Relaxed structures: Fm-3m Cs2ZrCl6(110) on P21/m HfSe3(001)

1 cell of Cs2ZrCl6(110) on 4 of HfSe3(001), with [1-10] along [010]; the film is strained by +4.2% and +2.1% in the plane and −1.6% along its normal. The learned potential PET-MAD placed the film on the substrate, for up to three pairs of terminations. DFT then relaxed up to 6 Å on each side of the interface, with the rest of the substrate held and the rest of the film rigid, and the same atoms of each slab alone.

The interface (30 Cl, 10 Cs, 24 Hf, 72 Se and 5 Zr atoms), relaxed in r2SCAN+rVV10:
141
Lattice="7.4461 0 0 0 10.7531 0 0 0 60.48" pbc="T T F"
Se 0.925 2.143 7.589
Se 4.648 2.143 7.589
Se 0.932 5.163 7.568
Se 4.656 5.163 7.568
Se 0.925 7.519 7.589
Se 4.648 7.519 7.589
Se 0.932 10.54 7.568
Se 4.656 10.54 7.568
Hf 2.79 0.96 9.189
Hf 6.513 0.96 9.189
Hf 2.79 6.336 9.189
Hf 6.513 6.336 9.189
Se 2.792 3.65 10.179
Se 6.516 3.65 10.179
Se 2.792 9.026 10.179
Se 6.516 9.026 10.179
Se 0.93 0.956 11.159
Se 4.653 0.956 11.159
Se 0.93 6.333 11.159
Se 4.653 6.333 11.159
Hf 0.931 3.645 12.146
Hf 4.654 3.645 12.146
Hf 0.931 9.022 12.146
Hf 4.654 9.022 12.146
Se 2.792 2.452 13.744
Se 6.515 2.452 13.744
Se 2.792 7.828 13.744
Se 6.515 7.828 13.744
Se 2.792 4.816 13.776
Se 6.515 4.816 13.776
Se 2.792 10.193 13.776
Se 6.515 10.193 13.776
Se 0.931 1.014 16.986
Se 4.654 1.014 16.986
Se 0.931 3.378 17.019
Se 4.654 3.378 17.019
Se 0.931 6.39 16.986
Se 4.654 6.39 16.986
Se 0.931 8.754 17.019
Se 4.654 8.754 17.019
Hf 2.792 2.184 18.616
Hf 6.515 2.184 18.616
Hf 2.792 7.561 18.616
Hf 6.515 7.561 18.616
Se 2.792 4.875 19.595
Se 6.515 4.875 19.595
Se 2.792 10.252 19.595
Se 6.515 10.252 19.595
Se 0.931 2.185 20.583
Se 4.654 2.185 20.583
Se 0.931 7.561 20.583
Se 4.654 7.561 20.583
Hf 0.931 4.876 21.561
Hf 4.654 4.876 21.561
Hf 0.931 10.253 21.561
Hf 4.654 10.253 21.561
Se 2.792 0.67 23.191
Se 6.515 0.67 23.191
Se 2.792 3.683 23.159
Se 6.515 3.683 23.159
Se 2.792 6.047 23.191
Se 6.515 6.047 23.191
Se 2.792 9.059 23.159
Se 6.515 9.059 23.159
Se 0.931 2.244 26.402
Se 4.654 2.244 26.402
Se 0.931 4.609 26.434
Se 4.654 4.609 26.434
Se 0.931 7.621 26.402
Se 4.654 7.621 26.402
Se 0.931 9.985 26.434
Se 4.654 9.985 26.434
Hf 2.792 3.415 28.031
Hf 6.515 3.415 28.031
Hf 2.792 8.792 28.031
Hf 6.515 8.792 28.031
Se 2.793 0.726 29.015
Se 6.516 0.728 29.022
Se 2.794 6.109 29.007
Se 6.516 6.111 29.013
Se 0.932 3.413 29.998
Se 4.654 3.413 29.998
Se 0.932 8.791 30.004
Se 4.654 8.792 30.004
Hf 0.938 0.719 30.987
Hf 4.649 0.72 30.986
Hf 0.939 6.116 30.976
Hf 4.649 6.116 30.977
Se 2.796 4.909 32.534
Se 6.519 4.894 32.521
Se 2.794 1.894 32.6
Se 6.518 1.883 32.622
Se 2.793 7.267 32.643
Se 2.794 10.285 32.608
Se 6.517 10.27 32.594
Se 6.517 7.255 32.67
Cl 0.975 3.569 35.296
Cl 4.647 3.558 35.29
Cs 6.547 1.047 36.913
Cl 2.805 1.078 36.907
Zr 2.815 3.562 36.916
Cl 2.825 6.047 36.911
Cs 6.538 6.086 36.92
Cl 1.084 3.569 38.716
Cl 4.552 3.554 38.71
Cl 0.837 8.937 38.662
Cl 4.81 8.95 38.664
Cl 6.554 0.674 40.45
Cl 6.541 6.461 40.45
Zr 6.548 8.945 40.435
Cs 2.826 0.847 40.454
Cs 2.826 6.29 40.451
Cl 0.86 8.942 42.177
Cl 4.789 8.946 42.177
Cl 1.066 3.569 42.287
Cl 4.583 3.565 42.286
Cs 6.549 0.902 44.029
Cl 2.821 1.082 44.027
Zr 2.825 3.567 44.027
Cl 2.829 6.052 44.027
Cs 6.547 6.233 44.026
Cl 1.066 3.569 45.768
Cl 4.583 3.566 45.768
Cl 0.86 8.942 45.877
Cl 4.789 8.945 45.877
Cl 6.552 0.674 47.593
Cs 2.824 0.873 47.623
Cs 2.831 6.265 47.626
Cl 6.541 6.461 47.589
Zr 6.55 8.943 47.614
Cl 1.092 3.566 49.43
Cl 4.541 3.56 49.431
Cl 0.83 8.934 49.39
Cl 4.817 8.947 49.389
Cs 6.549 1.099 51.109
Cs 6.541 6.03 51.095
Cl 2.806 1.081 51.179
Cl 2.819 6.048 51.18
Zr 2.815 3.564 51.251
Cl 1.006 3.571 52.894
Cl 4.621 3.556 52.898

The strained slab of Fm-3m Cs2ZrCl6(110) alone (30 Cl, 10 Cs and 5 Zr atoms), relaxed in r2SCAN+rVV10:
45
Lattice="7.4461 0 0 0 10.7531 0 0 0 32" pbc="T T F"
Cl 1.011 3.571 7.14
Cl 4.635 3.564 7.138
Zr 2.824 3.567 8.776
Cl 2.819 1.085 8.865
Cs 6.552 1.108 8.941
Cl 2.827 6.049 8.865
Cs 6.549 6.026 8.947
Cl 1.096 3.569 10.606
Cl 4.554 3.564 10.604
Cl 0.837 8.941 10.638
Cl 4.816 8.948 10.639
Cl 6.554 0.678 12.433
Cs 2.828 0.872 12.409
Cs 2.829 6.267 12.408
Cl 6.546 6.461 12.434
Zr 6.55 8.946 12.414
Cl 0.863 8.944 14.151
Cl 4.792 8.948 14.151
Cl 1.069 3.571 14.26
Cl 4.586 3.567 14.26
Cs 6.551 0.904 16.002
Cl 2.824 1.084 16.001
Zr 2.827 3.569 16.001
Cl 2.831 6.054 16.001
Cs 6.549 6.235 16
Cl 1.069 3.571 17.742
Cl 4.586 3.568 17.742
Cl 0.862 8.944 17.851
Cl 4.792 8.947 17.851
Cl 6.555 0.676 19.567
Cs 2.826 0.875 19.597
Cs 2.833 6.267 19.6
Cl 6.543 6.463 19.563
Zr 6.552 8.945 19.588
Cl 1.095 3.568 21.403
Cl 4.544 3.562 21.405
Cl 0.833 8.936 21.364
Cl 4.819 8.949 21.362
Cs 6.551 1.101 23.082
Cs 6.543 6.032 23.068
Cl 2.808 1.083 23.153
Zr 2.818 3.566 23.225
Cl 2.821 6.05 23.154
Cl 1.008 3.572 24.867
Cl 4.623 3.558 24.872
